Relaxed structures from a DFT study of Ag at the coincidence interface of Mo(110) with Al-terminated α-Al2O3(0001)

They can include metastable forms and reference structures, such as a clean host or a free molecule. Learned potentials proposed many of the starting structures, and made any amorphous part.

A periodic cell (AgAl32Mo70O48), relaxed in r2SCAN with the first 27 atoms held:
151
Lattice="6.3667 5.1451 0 -5.4572 7.7176 0 0.1768 0.0924 24.0714" pbc="T T T"
O 5.239 6.445 20.442
O 1.099 3.025 20.467
O 3.167 4.872 20.519
O 0.704 5.77 20.513
O -1.648 6.896 20.548
O 0.429 8.667 20.546
O -2.083 9.647 20.523
O 0.149 11.355 20.457
O -1.373 4.248 20.568
O 2.981 7.551 20.59
O -4.165 8.044 20.561
O 2.474 10.257 20.609
Al -0.515 2.808 21.089
Al 4.003 3.462 21.083
Al -3.272 6.664 21.111
Al 1.34 7.282 21.09
Mo -1.256 5.036 23.339
Mo 3.264 7.663 23.337
Mo 2.335 2.534 23.378
Mo 1.412 5.126 23.393
Mo -4.881 7.73 23.399
Mo 2.358 10.253 23.37
Mo 4.191 5.142 23.454
Mo -2.11 7.685 23.47
Mo -0.348 10.283 23.501
Mo 0.545 7.733 23.584
Mo -0.367 2.527 23.663
Mo 1.316 1.168 1.507
Mo -2.369 3.767 1.486
Mo 0.396 3.782 1.53
Mo 3.092 3.753 1.472
Mo -3.244 6.324 1.468
Mo -0.536 6.312 1.521
Mo 2.202 6.336 1.49
Mo -1.451 8.922 1.533
Mo 1.319 8.904 1.525
Mo 0.401 11.473 1.48
Mo 4.899 6.302 1.561
Mo -0.524 2.483 3.731
Mo 2.205 2.48 3.736
Mo -1.438 5.049 3.723
Mo 1.3 5.048 3.729
Mo 4.024 5.048 3.725
Mo -5.062 7.624 3.732
Mo -2.339 7.622 3.736
Mo 0.388 7.624 3.736
Mo 3.11 7.635 3.741
Mo -0.524 10.203 3.726
Mo 2.208 10.202 3.73
Mo 1.296 1.21 5.936
Mo -2.333 3.777 5.949
Mo -3.234 6.349 5.945
Mo -0.507 6.359 5.948
Mo 2.213 6.352 5.944
Mo 4.927 6.352 5.947
Mo 0.399 11.486 5.944
Mo 0.392 3.79 5.95
Mo 3.133 3.786 5.961
Mo -1.429 8.927 5.953
Mo 1.296 8.923 5.967
Mo 4.029 5.076 8.143
Mo -2.32 7.638 8.15
Mo -5.062 7.667 8.115
Mo 0.407 7.654 8.148
Mo -0.518 2.507 8.159
Mo 2.24 2.523 8.157
Mo -1.421 5.074 8.177
Mo 1.304 5.094 8.165
Mo 3.117 7.637 8.188
Mo -0.498 10.216 8.19
Mo 2.223 10.198 8.171
Mo 0.538 11.622 10.223
Mo 1.242 1.204 10.316
Mo 2.221 6.347 10.345
Mo -2.325 3.785 10.379
Mo 0.483 3.821 10.358
Mo 3.102 3.792 10.374
Mo -3.203 6.408 10.408
Mo -0.495 6.397 10.389
Mo 4.924 6.365 10.44
Mo -1.459 8.869 10.354
Mo 1.347 8.941 10.47
Ag -0.573 10.581 12.239
Mo -0.481 2.631 12.344
Mo 2.113 1.992 12.396
Mo -1.364 5.069 12.368
Mo 2.427 10.379 12.438
Al 2.944 7.713 12.855
Al 1.679 4.649 13.164
Al 6.086 5.133 13.177
Al -1.025 8.335 13.372
O 0.459 1.57 13.931
O 0.007 4.348 13.937
O 2.309 6.21 13.871
O 4.413 7.614 13.932
O -2.34 5.575 14.045
O -0.227 6.956 14.047
O -2.693 8.345 14.021
O 1.879 8.787 13.96
O 1.597 11.555 13.996
O 2.451 3.262 14.091
O 4.597 4.95 14.088
O -0.465 9.834 14.253
Al 4.044 3.495 15.021
Al -3.275 6.793 14.981
Al 1.279 7.336 14.985
Al -0.568 2.882 15.057
Al 3.782 6.194 15.241
Al -0.852 5.656 15.307
Al 1.024 10.066 15.324
Al 1.93 1.783 15.368
O 0.882 3.044 16.2
O -1.375 4.077 16.158
O 3.184 4.693 16.166
O 0.752 5.932 16.154
O 5.302 6.62 16.177
O -1.844 6.93 16.223
O 2.75 7.508 16.165
O -4.109 7.93 16.151
O 0.494 8.5 16.227
O 2.566 10.476 16.197
O 0.016 11.373 16.246
O -2.001 9.837 16.262
Al 1.615 4.587 17.068
Al 6.143 5.213 17.066
Al -1.123 8.435 17.11
Al 3.415 9.065 17.058
Al -0.445 2.831 17.628
Al 4.1 3.46 17.605
Al -3.188 6.674 17.604
Al 1.358 7.337 17.584
O 0.41 1.416 18.343
O 4.758 5.022 18.339
O 2.474 3.378 18.369
O 0.214 4.387 18.351
O -2.34 5.291 18.404
O 2.219 5.954 18.37
O -0.26 7.205 18.392
O 4.295 7.884 18.379
O -2.527 8.22 18.387
O 2.045 8.867 18.389
O -0.518 9.764 18.388
O 1.572 11.711 18.391
Al 1.908 1.757 19.405
Al -0.793 5.642 19.419
Al 3.758 6.283 19.392
Al 1.005 10.105 19.424
Al 1.649 4.523 19.638
Al 6.166 5.147 19.644
Al -1.104 8.383 19.688
Al 3.473 9.049 19.682

A periodic cell (AgAl32Mo69O48), relaxed in r2SCAN with the first 27 atoms held:
150
Lattice="6.3667 5.1451 0 -5.4572 7.7176 0 0.1768 0.0924 24.0714" pbc="T T T"
O 5.239 6.445 20.442
O 1.099 3.025 20.467
O 3.167 4.872 20.519
O 0.704 5.77 20.513
O -1.648 6.896 20.548
O 0.429 8.667 20.546
O -2.083 9.647 20.523
O 0.149 11.355 20.457
O -1.373 4.248 20.568
O 2.981 7.551 20.59
O -4.165 8.044 20.561
O 2.474 10.257 20.609
Al -0.515 2.808 21.089
Al 4.003 3.462 21.083
Al -3.272 6.664 21.111
Al 1.34 7.282 21.09
Mo -1.256 5.036 23.339
Mo 3.264 7.663 23.337
Mo 2.335 2.534 23.378
Mo 1.412 5.126 23.393
Mo -4.881 7.73 23.399
Mo 2.358 10.253 23.37
Mo 4.191 5.142 23.454
Mo -2.11 7.685 23.47
Mo -0.348 10.283 23.501
Mo 0.545 7.733 23.584
Mo -0.367 2.527 23.663
Mo 1.305 1.149 1.518
Mo 3.081 3.738 1.486
Mo -2.383 3.752 1.495
Mo 0.388 3.765 1.541
Mo -3.255 6.31 1.477
Mo -0.547 6.296 1.531
Mo 2.192 6.32 1.503
Mo -1.463 8.905 1.544
Mo 1.308 8.886 1.54
Mo 0.39 11.457 1.492
Mo 4.892 6.29 1.571
Mo -1.452 5.025 3.743
Mo 4.007 5.017 3.747
Mo -0.544 10.175 3.748
Mo -0.547 2.453 3.752
Mo 2.185 2.453 3.762
Mo 1.281 5.022 3.754
Mo -5.08 7.594 3.755
Mo -2.359 7.594 3.758
Mo 0.37 7.599 3.758
Mo 3.095 7.603 3.767
Mo 2.189 10.173 3.753
Mo 1.269 1.168 5.97
Mo -2.365 3.732 5.982
Mo 0.365 3.743 5.982
Mo 3.108 3.746 5.986
Mo -3.272 6.303 5.978
Mo -0.544 6.314 5.98
Mo 2.188 6.307 5.969
Mo 4.915 6.306 5.981
Mo -1.458 8.883 5.986
Mo 1.262 8.877 5.989
Mo 0.362 11.449 5.989
Mo -0.554 2.45 8.205
Mo 2.202 2.459 8.203
Mo -1.452 5.03 8.21
Mo 1.272 5.037 8.171
Mo 3.97 5.031 8.22
Mo -5.114 7.587 8.193
Mo -2.373 7.593 8.187
Mo 0.4 7.593 8.195
Mo 3.099 7.585 8.184
Mo -0.543 10.161 8.209
Mo 2.18 10.161 8.21
Mo 1.232 1.12 10.346
Mo -2.399 3.68 10.423
Mo 0.477 3.818 10.399
Mo -3.279 6.324 10.393
Mo -0.617 6.332 10.419
Mo 0.383 11.453 10.433
Mo 3.141 3.604 10.461
Mo 4.981 6.287 10.476
Mo -1.466 8.872 10.453
Mo 1.242 8.962 10.482
Ag 2.188 6.281 10.652
Mo -0.482 2.58 12.346
Mo 2.135 2.004 12.392
Mo -1.438 5.025 12.367
Mo 2.243 10.291 12.408
Al 2.979 7.701 12.896
Al 1.666 4.673 13.184
Al 6.055 5.1 13.153
Al -0.929 8.468 13.289
O 0.461 1.579 13.936
O 0.002 4.369 13.923
O 2.312 6.23 13.873
O -0.21 7.038 14.025
O 4.431 7.631 13.952
O -2.635 8.393 13.984
O 1.926 8.801 13.96
O 1.622 11.583 13.958
O 2.458 3.282 14.059
O 4.584 4.997 14.074
O -2.295 5.595 14.055
O -0.385 9.957 14.084
Al 4.08 3.502 14.93
Al -3.242 6.83 14.931
Al 1.276 7.362 14.984
Al -0.551 2.899 15.061
Al 1.951 1.8 15.342
Al -0.843 5.691 15.278
Al 3.795 6.199 15.261
Al 1.019 10.106 15.293
O 0.758 5.951 16.142
O -4.092 7.947 16.125
O 0.901 3.057 16.189
O -1.359 4.094 16.159
O 3.192 4.69 16.151
O 5.312 6.639 16.189
O -1.832 6.951 16.212
O 2.754 7.521 16.165
O 0.5 8.536 16.204
O -1.964 9.85 16.21
O 2.572 10.496 16.177
O 0.026 11.399 16.214
Al 3.421 9.088 17.043
Al 1.621 4.596 17.056
Al 6.16 5.224 17.054
Al -1.114 8.454 17.09
Al -0.446 2.839 17.622
Al 4.101 3.476 17.558
Al -3.18 6.683 17.575
Al 1.367 7.35 17.578
O 0.416 1.425 18.34
O 0.22 4.394 18.348
O 4.765 5.027 18.328
O 2.482 3.381 18.356
O -2.338 5.301 18.397
O 2.223 5.96 18.364
O -0.252 7.216 18.385
O 4.296 7.892 18.381
O -2.522 8.231 18.374
O 2.048 8.878 18.384
O -0.517 9.779 18.373
O 1.58 11.722 18.379
Al 1.913 1.763 19.395
Al -0.792 5.646 19.411
Al 3.762 6.284 19.383
Al 1.004 10.112 19.412
Al 1.651 4.523 19.63
Al 6.168 5.149 19.635
Al -1.103 8.386 19.676
Al 3.474 9.051 19.675

A periodic cell (AgAl32Mo69O48), relaxed in r2SCAN with the first 27 atoms held:
150
Lattice="6.3667 5.1451 0 -5.4572 7.7176 0 0.1768 0.0924 24.0714" pbc="T T T"
O 5.239 6.445 20.442
O 1.099 3.025 20.467
O 3.167 4.872 20.519
O 0.704 5.77 20.513
O -1.648 6.896 20.548
O 0.429 8.667 20.546
O -2.083 9.647 20.523
O 0.149 11.355 20.457
O -1.373 4.248 20.568
O 2.981 7.551 20.59
O -4.165 8.044 20.561
O 2.474 10.257 20.609
Al -0.515 2.808 21.089
Al 4.003 3.462 21.083
Al -3.272 6.664 21.111
Al 1.34 7.282 21.09
Mo -1.256 5.036 23.339
Mo 3.264 7.663 23.337
Mo 2.335 2.534 23.378
Mo 1.412 5.126 23.393
Mo -4.881 7.73 23.399
Mo 2.358 10.253 23.37
Mo 4.191 5.142 23.454
Mo -2.11 7.685 23.47
Mo -0.348 10.283 23.501
Mo 0.545 7.733 23.584
Mo -0.367 2.527 23.663
Mo 1.309 1.153 1.518
Mo 3.085 3.736 1.488
Mo -2.376 3.752 1.5
Mo 0.391 3.767 1.542
Mo -3.249 6.312 1.48
Mo -0.54 6.297 1.53
Mo 2.197 6.322 1.503
Mo -1.455 8.907 1.543
Mo 1.313 8.891 1.539
Mo 0.395 11.46 1.495
Mo 4.895 6.287 1.569
Mo -1.445 5.024 3.744
Mo -0.529 2.456 3.755
Mo 2.201 2.455 3.755
Mo 1.292 5.025 3.753
Mo 4.018 5.025 3.751
Mo -5.072 7.597 3.76
Mo -2.353 7.597 3.756
Mo 0.378 7.6 3.76
Mo 3.104 7.607 3.762
Mo -0.534 10.179 3.756
Mo 2.199 10.177 3.751
Mo 1.281 1.165 5.97
Mo -2.355 3.746 5.986
Mo 0.381 3.739 5.981
Mo 3.115 3.748 6.001
Mo -3.247 6.313 5.975
Mo -0.522 6.327 5.979
Mo 2.203 6.311 5.982
Mo 4.911 6.306 5.982
Mo -1.448 8.892 5.986
Mo 1.283 8.891 5.99
Mo 0.382 11.448 5.978
Mo -0.532 2.452 8.19
Mo 2.22 2.459 8.22
Mo -1.429 5.034 8.195
Mo 4.037 5.002 8.215
Mo 1.293 5.051 8.203
Mo -5.091 7.595 8.165
Mo -2.353 7.608 8.201
Mo 0.384 7.62 8.18
Mo 3.097 7.603 8.206
Mo -0.521 10.169 8.238
Mo 2.17 10.181 8.234
Mo 1.163 1.066 10.371
Mo -2.339 3.752 10.391
Mo 0.452 3.762 10.379
Mo 2.208 6.292 10.387
Mo -3.165 6.379 10.411
Mo -0.483 6.38 10.399
Mo -1.41 8.927 10.441
Mo 3.015 3.659 10.467
Mo 4.835 6.386 10.473
Mo 1.373 8.864 10.496
Ag 0.383 11.493 10.721
Mo 2.118 1.952 12.386
Mo -0.493 2.592 12.367
Mo -1.387 5.067 12.375
Mo 2.446 10.33 12.442
Al 2.962 7.687 12.864
Al 1.684 4.663 13.153
Al 6.075 5.125 13.188
Al -0.934 8.475 13.289
O 0.007 4.356 13.914
O 2.302 6.22 13.871
O 1.904 8.791 13.946
O 1.635 11.579 13.942
O 0.45 1.578 13.963
O 2.454 3.268 14.039
O -0.234 7.016 14.007
O 4.414 7.63 13.951
O -2.643 8.384 13.985
O 4.583 4.993 14.062
O -2.318 5.578 14.066
O -0.399 9.953 14.09
Al 4.073 3.499 14.924
Al -3.25 6.83 14.95
Al 1.267 7.355 14.968
Al -0.563 2.895 15.066
Al 1.942 1.805 15.342
Al -0.852 5.684 15.29
Al 3.783 6.2 15.25
Al 1.016 10.093 15.272
O 3.186 4.687 16.141
O 0.75 5.948 16.137
O -4.098 7.949 16.128
O 0.892 3.058 16.19
O -1.367 4.093 16.158
O 5.301 6.636 16.189
O -1.839 6.948 16.215
O 2.745 7.519 16.162
O 0.489 8.527 16.193
O -1.973 9.849 16.21
O 2.562 10.494 16.175
O 0.023 11.398 16.206
Al 3.411 9.085 17.042
Al 1.618 4.595 17.054
Al 6.152 5.221 17.052
Al -1.118 8.454 17.089
Al -0.448 2.837 17.626
Al 4.099 3.473 17.553
Al -3.185 6.682 17.583
Al 1.362 7.348 17.571
O 0.413 1.423 18.34
O 0.217 4.394 18.347
O 4.761 5.025 18.326
O 2.48 3.381 18.354
O -2.341 5.3 18.397
O 2.22 5.959 18.36
O -0.255 7.215 18.383
O 4.293 7.891 18.38
O -2.524 8.23 18.375
O 2.043 8.876 18.381
O -0.519 9.778 18.37
O 1.575 11.72 18.38
Al 1.912 1.763 19.395
Al -0.793 5.645 19.412
Al 3.761 6.284 19.383
Al 1.002 10.111 19.412
Al 1.651 4.523 19.629
Al 6.167 5.148 19.635
Al -1.103 8.385 19.677
Al 3.473 9.05 19.675

A periodic cell (AgAl32Mo69O48), relaxed in r2SCAN with the first 27 atoms held:
150
Lattice="6.3667 5.1451 0 -5.4572 7.7176 0 0.1768 0.0924 24.0714" pbc="T T T"
O 5.239 6.445 20.442
O 1.099 3.025 20.467
O 3.167 4.872 20.519
O 0.704 5.77 20.513
O -1.648 6.896 20.548
O 0.429 8.667 20.546
O -2.083 9.647 20.523
O 0.149 11.355 20.457
O -1.373 4.248 20.568
O 2.981 7.551 20.59
O -4.165 8.044 20.561
O 2.474 10.257 20.609
Al -0.515 2.808 21.089
Al 4.003 3.462 21.083
Al -3.272 6.664 21.111
Al 1.34 7.282 21.09
Mo -1.256 5.036 23.339
Mo 3.264 7.663 23.337
Mo 2.335 2.534 23.378
Mo 1.412 5.126 23.393
Mo -4.881 7.73 23.399
Mo 2.358 10.253 23.37
Mo 4.191 5.142 23.454
Mo -2.11 7.685 23.47
Mo -0.348 10.283 23.501
Mo 0.545 7.733 23.584
Mo -0.367 2.527 23.663
Mo 1.31 1.149 1.521
Mo 3.086 3.734 1.486
Mo -2.375 3.752 1.499
Mo 0.391 3.766 1.544
Mo -3.249 6.308 1.478
Mo -0.54 6.298 1.53
Mo 2.198 6.321 1.502
Mo -1.458 8.903 1.546
Mo 1.314 8.889 1.541
Mo 0.394 11.456 1.492
Mo 4.896 6.289 1.57
Mo -1.449 5.02 3.746
Mo 1.29 5.019 3.749
Mo 4.019 5.018 3.749
Mo 2.195 10.172 3.748
Mo -0.532 2.452 3.752
Mo 2.196 2.45 3.759
Mo -5.066 7.593 3.754
Mo -2.345 7.592 3.765
Mo 0.38 7.591 3.76
Mo 3.104 7.602 3.766
Mo -0.532 10.171 3.755
Mo 1.277 1.157 5.972
Mo -2.347 3.737 5.979
Mo 0.386 3.732 5.984
Mo 3.118 3.733 5.987
Mo -3.254 6.308 5.98
Mo -0.513 6.318 5.984
Mo 2.199 6.305 5.981
Mo 4.921 6.293 5.978
Mo -1.444 8.884 5.979
Mo 1.286 8.881 6.003
Mo 0.386 11.438 5.981
Mo -0.535 2.438 8.189
Mo 2.241 2.43 8.224
Mo -1.431 5.018 8.196
Mo 1.315 5.014 8.191
Mo 4.018 5.005 8.182
Mo -5.101 7.58 8.208
Mo -2.356 7.588 8.192
Mo 0.373 7.619 8.203
Mo 3.119 7.57 8.211
Mo -0.532 10.168 8.237
Mo 2.2 10.157 8.22
Mo 1.151 1.067 10.381
Mo -2.324 3.735 10.397
Mo 0.461 3.753 10.368
Mo -0.457 6.253 10.37
Mo 2.225 6.277 10.383
Mo -3.204 6.381 10.413
Mo 0.37 11.393 10.42
Mo 3.062 3.726 10.473
Mo 4.875 6.248 10.48
Mo 1.426 8.915 10.473
Ag -1.385 8.83 10.749
Mo 2.011 1.997 12.409
Mo -0.495 2.589 12.363
Mo -1.378 5.058 12.366
Mo 2.374 10.345 12.417
Al 2.952 7.695 12.86
Al 6.052 5.101 13.145
Al 1.676 4.668 13.161
Al -0.97 8.486 13.359
O 0.004 4.375 13.928
O 2.299 6.229 13.87
O 4.41 7.637 13.942
O 1.906 8.807 13.935
O 0.447 1.584 13.96
O -2.313 5.596 14.047
O -0.232 7.037 14.012
O -2.668 8.391 13.989
O 1.619 11.582 13.951
O 2.452 3.279 14.063
O 4.581 5.002 14.067
O -0.405 9.971 14.09
Al 4.067 3.515 14.934
Al -3.257 6.829 14.945
Al 1.271 7.367 14.97
Al -0.567 2.904 15.064
Al 3.784 6.207 15.249
Al -0.853 5.689 15.283
Al 1.014 10.109 15.276
Al 1.94 1.81 15.355
O 3.185 4.698 16.148
O 0.75 5.958 16.138
O -4.101 7.951 16.132
O 0.888 3.064 16.195
O -1.371 4.101 16.156
O 5.3 6.644 16.187
O -1.839 6.954 16.21
O 2.745 7.528 16.158
O 0.489 8.54 16.19
O -1.972 9.852 16.215
O 2.563 10.5 16.173
O 0.02 11.403 16.211
Al 3.412 9.091 17.043
Al 1.615 4.603 17.055
Al 6.149 5.227 17.053
Al -1.117 8.457 17.092
Al -0.448 2.841 17.627
Al 4.098 3.477 17.559
Al -3.186 6.687 17.581
Al 1.363 7.351 17.571
O 0.412 1.426 18.34
O 0.215 4.398 18.348
O 4.761 5.028 18.328
O 2.478 3.384 18.355
O -2.342 5.304 18.396
O 2.219 5.963 18.361
O -0.255 7.219 18.381
O 4.292 7.895 18.379
O -2.524 8.232 18.376
O 2.043 8.879 18.38
O -0.519 9.78 18.372
O 1.575 11.722 18.38
Al 1.912 1.763 19.397
Al -0.793 5.647 19.412
Al 3.76 6.285 19.384
Al 1.003 10.113 19.413
Al 1.65 4.524 19.631
Al 6.167 5.149 19.636
Al -1.103 8.386 19.678
Al 3.473 9.051 19.676

A periodic cell (AgAl32Mo69O48), relaxed in r2SCAN with the first 27 atoms held:
150
Lattice="6.3667 5.1451 0 -5.4572 7.7176 0 0.1768 0.0924 24.0714" pbc="T T T"
O 5.239 6.445 20.442
O 1.099 3.025 20.467
O 3.167 4.872 20.519
O 0.704 5.77 20.513
O -1.648 6.896 20.548
O 0.429 8.667 20.546
O -2.083 9.647 20.523
O 0.149 11.355 20.457
O -1.373 4.248 20.568
O 2.981 7.551 20.59
O -4.165 8.044 20.561
O 2.474 10.257 20.609
Al -0.515 2.808 21.089
Al 4.003 3.462 21.083
Al -3.272 6.664 21.111
Al 1.34 7.282 21.09
Mo -1.256 5.036 23.339
Mo 3.264 7.663 23.337
Mo 2.335 2.534 23.378
Mo 1.412 5.126 23.393
Mo -4.881 7.73 23.399
Mo 2.358 10.253 23.37
Mo 4.191 5.142 23.454
Mo -2.11 7.685 23.47
Mo -0.348 10.283 23.501
Mo 0.545 7.733 23.584
Mo -0.367 2.527 23.663
Mo 1.297 1.149 1.515
Mo -2.389 3.748 1.492
Mo 3.074 3.735 1.481
Mo 0.377 3.766 1.542
Mo -3.261 6.307 1.475
Mo -0.553 6.296 1.526
Mo 2.185 6.318 1.498
Mo -1.47 8.905 1.54
Mo 1.301 8.888 1.536
Mo 0.383 11.459 1.488
Mo 4.882 6.288 1.563
Mo -0.559 2.459 3.745
Mo 2.167 2.45 3.749
Mo -1.472 5.027 3.746
Mo 1.267 5.022 3.742
Mo 3.99 5.02 3.741
Mo -5.097 7.595 3.747
Mo -2.376 7.597 3.747
Mo 0.357 7.593 3.748
Mo -0.561 10.174 3.744
Mo 2.173 10.175 3.741
Mo 3.08 7.605 3.758
Mo 1.236 1.17 5.963
Mo -2.387 3.732 5.976
Mo 0.342 3.735 5.974
Mo 3.077 3.749 5.977
Mo -3.298 6.304 5.968
Mo -0.567 6.309 5.965
Mo 2.156 6.312 5.972
Mo 4.88 6.304 5.973
Mo -1.484 8.882 5.965
Mo 1.246 8.884 5.983
Mo 0.343 11.447 5.969
Mo -0.593 2.453 8.21
Mo 2.172 2.454 8.186
Mo -1.478 5.015 8.198
Mo 1.253 5.034 8.2
Mo 3.959 5.019 8.172
Mo -5.171 7.592 8.184
Mo -2.399 7.602 8.16
Mo 0.329 7.598 8.175
Mo 3.071 7.581 8.215
Mo -0.585 10.173 8.196
Mo 2.156 10.163 8.205
Mo -3.262 6.367 10.299
Mo 0.315 11.432 10.315
Mo 1.173 1.088 10.356
Mo 0.438 3.756 10.377
Mo -0.576 6.313 10.426
Mo 2.156 6.295 10.377
Mo 1.141 8.778 10.355
Mo 3.076 3.688 10.467
Mo -2.436 3.771 10.47
Mo 4.851 6.29 10.472
Mo -1.505 8.878 10.459
Ag 1.987 10.284 12.348
Mo 2.123 1.964 12.393
Mo -0.5 2.609 12.361
Mo -1.363 5.02 12.396
Al 2.955 7.742 12.941
Al 1.695 4.663 13.18
Al 6.104 5.133 13.253
Al -0.925 8.457 13.317
O 0.045 4.345 13.946
O 2.321 6.216 13.874
O 0.463 1.594 13.956
O 2.479 3.263 14.039
O -0.203 7.027 14.034
O 4.433 7.636 13.964
O -2.634 8.382 13.984
O 1.9 8.746 14.008
O 1.63 11.619 14.035
O 4.585 4.997 14.069
O -2.226 5.587 14.05
O -0.383 9.955 14.076
Al 4.095 3.494 14.932
Al -3.219 6.798 14.929
Al 1.277 7.348 15
Al -0.539 2.893 15.075
Al 1.058 10.096 15.248
Al -0.826 5.682 15.292
Al 3.794 6.194 15.269
Al 1.963 1.786 15.358
O 3.198 4.678 16.149
O -4.067 7.938 16.145
O 0.914 3.046 16.199
O -1.345 4.082 16.173
O 0.768 5.94 16.153
O 5.322 6.626 16.189
O -1.816 6.943 16.218
O 2.764 7.503 16.186
O 0.507 8.529 16.217
O -1.953 9.842 16.21
O 2.594 10.482 16.178
O 0.035 11.387 16.215
Al 3.426 9.079 17.045
Al 1.631 4.587 17.061
Al 6.17 5.209 17.05
Al -1.102 8.449 17.091
Al -0.44 2.833 17.628
Al 4.112 3.469 17.555
Al -3.175 6.681 17.57
Al 1.372 7.348 17.583
O 0.419 1.419 18.345
O 4.769 5.023 18.328
O 2.49 3.377 18.359
O 0.225 4.389 18.352
O -2.333 5.299 18.401
O 2.226 5.954 18.369
O -0.246 7.211 18.392
O 4.302 7.887 18.386
O -2.515 8.228 18.378
O 2.053 8.875 18.39
O -0.514 9.775 18.379
O 1.585 11.716 18.383
Al 1.917 1.762 19.391
Al -0.79 5.645 19.408
Al 3.765 6.283 19.381
Al 1.007 10.112 19.409
Al 1.653 4.523 19.63
Al 6.169 5.149 19.631
Al -1.101 8.385 19.674
Al 3.475 9.051 19.674

A periodic cell (AgAl32Mo70O48), relaxed in r2SCAN with the first 27 atoms held:
151
Lattice="6.3667 5.1451 0 -5.4572 7.7176 0 0.1768 0.0924 24.0714" pbc="T T T"
O 5.239 6.445 20.442
O 1.099 3.025 20.467
O 3.167 4.872 20.519
O 0.704 5.77 20.513
O -1.648 6.896 20.548
O 0.429 8.667 20.546
O -2.083 9.647 20.523
O 0.149 11.355 20.457
O -1.373 4.248 20.568
O 2.981 7.551 20.59
O -4.165 8.044 20.561
O 2.474 10.257 20.609
Al -0.515 2.808 21.089
Al 4.003 3.462 21.083
Al -3.272 6.664 21.111
Al 1.34 7.282 21.09
Mo -1.256 5.036 23.339
Mo 3.264 7.663 23.337
Mo 2.335 2.534 23.378
Mo 1.412 5.126 23.393
Mo -4.881 7.73 23.399
Mo 2.358 10.253 23.37
Mo 4.191 5.142 23.454
Mo -2.11 7.685 23.47
Mo -0.348 10.283 23.501
Mo 0.545 7.733 23.584
Mo -0.367 2.527 23.663
Mo 1.302 1.145 1.506
Mo -2.383 3.746 1.487
Mo 3.079 3.731 1.473
Mo 0.384 3.761 1.532
Mo -3.257 6.304 1.466
Mo -0.548 6.291 1.517
Mo 2.19 6.316 1.49
Mo -1.464 8.9 1.532
Mo 1.307 8.885 1.528
Mo 0.388 11.454 1.481
Mo 4.886 6.281 1.557
Mo -0.546 2.446 3.73
Mo 2.183 2.442 3.733
Mo -1.463 5.015 3.722
Mo 1.275 5.014 3.727
Mo 4.003 5.011 3.725
Mo -5.085 7.585 3.732
Mo -2.362 7.584 3.734
Mo 0.366 7.586 3.735
Mo 3.089 7.596 3.739
Mo -0.548 10.166 3.728
Mo 2.183 10.167 3.729
Mo 1.262 1.142 5.937
Mo -2.374 3.726 5.947
Mo 0.355 3.735 5.942
Mo 3.095 3.728 5.949
Mo -3.276 6.296 5.949
Mo -0.546 6.308 5.947
Mo 2.177 6.298 5.945
Mo 4.897 6.292 5.943
Mo -1.464 8.869 5.949
Mo 1.261 8.869 5.958
Mo 0.364 11.428 5.951
Mo -0.555 2.444 8.126
Mo 2.179 2.416 8.121
Mo 3.985 4.994 8.136
Mo -1.464 5.02 8.164
Mo 1.26 5.035 8.158
Mo -5.129 7.564 8.161
Mo -2.368 7.566 8.169
Mo 0.363 7.589 8.15
Mo 3.072 7.576 8.178
Mo -0.54 10.136 8.181
Mo 2.171 10.145 8.173
Mo 1.21 1.093 10.321
Mo 3.021 3.585 10.282
Mo 0.409 3.751 10.334
Mo 2.17 6.275 10.338
Mo 4.932 6.36 10.34
Mo -2.375 3.737 10.355
Mo -3.268 6.318 10.387
Mo -0.541 6.326 10.414
Mo -1.474 8.852 10.423
Mo 0.422 11.41 10.361
Mo 1.277 8.862 10.475
Ag 3.957 4.875 12.237
Mo -0.516 2.552 12.302
Mo 2.119 2.002 12.352
Mo -1.452 4.993 12.371
Mo 2.274 10.256 12.398
Al 2.939 7.672 12.867
Al 1.578 4.694 13.215
Al 6.25 5.149 13.302
Al -0.935 8.483 13.294
O 4.42 7.627 13.932
O 0.474 1.623 13.976
O -0.021 4.395 13.975
O 2.314 6.22 13.951
O -0.201 7.063 14.04
O -2.646 8.401 13.983
O 1.93 8.804 13.969
O 1.674 11.533 14.002
O 2.473 3.313 14.051
O -2.264 5.601 14.071
O -0.388 9.975 14.1
O 4.728 5.02 14.242
Al 4.082 3.485 14.996
Al -3.202 6.82 14.962
Al 1.275 7.384 15.006
Al -0.564 2.916 15.06
Al 1.946 1.81 15.343
Al -0.827 5.694 15.287
Al 3.78 6.227 15.335
Al 1.036 10.112 15.305
O -4.095 7.95 16.12
O 0.903 3.07 16.192
O -1.36 4.098 16.176
O 3.196 4.693 16.179
O 0.762 5.967 16.167
O 5.314 6.663 16.218
O -1.821 6.957 16.228
O 2.754 7.541 16.194
O 0.503 8.551 16.219
O -1.972 9.851 16.221
O 2.586 10.501 16.201
O 0.035 11.383 16.257
Al 1.616 4.598 17.069
Al 6.168 5.227 17.07
Al -1.111 8.459 17.102
Al 3.427 9.099 17.067
Al -0.447 2.842 17.623
Al 4.107 3.48 17.593
Al -3.176 6.683 17.592
Al 1.366 7.354 17.595
O 0.419 1.428 18.343
O 4.767 5.034 18.339
O 2.482 3.381 18.366
O 0.22 4.395 18.354
O -2.334 5.304 18.408
O 2.225 5.963 18.373
O -0.253 7.22 18.394
O 4.298 7.897 18.392
O -2.522 8.233 18.378
O 2.048 8.882 18.396
O -0.519 9.778 18.386
O 1.583 11.727 18.389
Al 1.913 1.763 19.4
Al -0.79 5.646 19.418
Al 3.762 6.288 19.391
Al 1.006 10.11 19.422
Al 1.651 4.523 19.637
Al 6.168 5.15 19.643
Al -1.103 8.386 19.683
Al 3.474 9.051 19.684
